Relaxed surfaces of FeGe2 (I4/mcm)

Miller indices refer to the conventional cell with roughly a = 5.9 Å, c = 5.0 Å. A slab's termination, or an adsorbate's site, needn't be the most stable one. Unless it was free, the lattice is the bulk crystal's, which may come from another functional.

A (110) slab (24 Fe and 48 Ge atoms), relaxed in r2SCAN:
72
Lattice="8.3599 0 0 0 9.8358 0 0 0 26.6799" pbc="T T F"
Ge 0.723 7.536 7.007
Ge 3.457 7.536 7.008
Ge 4.903 9.676 7.008
Ge 7.637 9.676 7.007
Ge 6.27 7.648 8.318
Ge 2.09 9.565 8.318
Ge 6.27 2.375 8.372
Ge 2.09 5.002 8.372
Ge 2.09 2.398 8.922
Ge 6.27 4.979 8.922
Fe 4.226 1.204 9.105
Fe 8.314 1.204 9.105
Fe 0 3.688 9.116
Fe 4.18 3.688 9.116
Fe 0.046 6.173 9.105
Fe 4.134 6.173 9.105
Fe 0 8.606 9.307
Fe 4.18 8.606 9.306
Ge 2.09 7.383 9.959
Ge 6.27 9.829 9.959
Ge 0.824 0.146 11.227
Ge 3.356 0.146 11.227
Ge 4.973 2.535 11.2
Ge 7.567 2.535 11.2
Ge 0.793 4.842 11.2
Ge 3.387 4.842 11.2
Ge 5.004 7.231 11.227
Ge 7.536 7.231 11.227
Ge 6.27 0.066 12.486
Ge 2.09 7.311 12.486
Ge 2.09 2.524 12.739
Ge 6.27 4.853 12.739
Fe 4.21 1.229 13.34
Fe 8.329 1.229 13.34
Fe 0.03 6.147 13.34
Fe 4.15 6.147 13.34
Fe 0 8.606 13.284
Fe 4.18 8.606 13.284
Fe 0 3.688 13.396
Fe 4.18 3.688 13.396
Ge 6.27 7.442 13.941
Ge 2.09 9.771 13.941
Ge 6.27 2.393 14.194
Ge 2.09 4.984 14.194
Ge 0.824 2.313 15.453
Ge 3.356 2.313 15.453
Ge 5.004 5.064 15.453
Ge 7.536 5.064 15.453
Ge 0.793 7.453 15.48
Ge 3.387 7.453 15.48
Ge 4.973 9.76 15.48
Ge 7.567 9.76 15.48
Ge 6.27 2.465 16.721
Ge 2.09 4.911 16.721
Fe 0 3.688 17.373
Fe 4.18 3.688 17.373
Fe 4.226 1.255 17.575
Fe 8.314 1.255 17.575
Fe 0.046 6.122 17.575
Fe 4.134 6.122 17.575
Fe 0 8.606 17.564
Fe 4.18 8.606 17.564
Ge 2.09 0.061 17.758
Ge 6.27 7.316 17.758
Ge 6.27 0.084 18.308
Ge 2.09 7.293 18.308
Ge 2.09 2.73 18.362
Ge 6.27 4.647 18.362
Ge 4.903 2.618 19.672
Ge 7.637 2.618 19.672
Ge 0.723 4.759 19.672
Ge 3.457 4.758 19.672
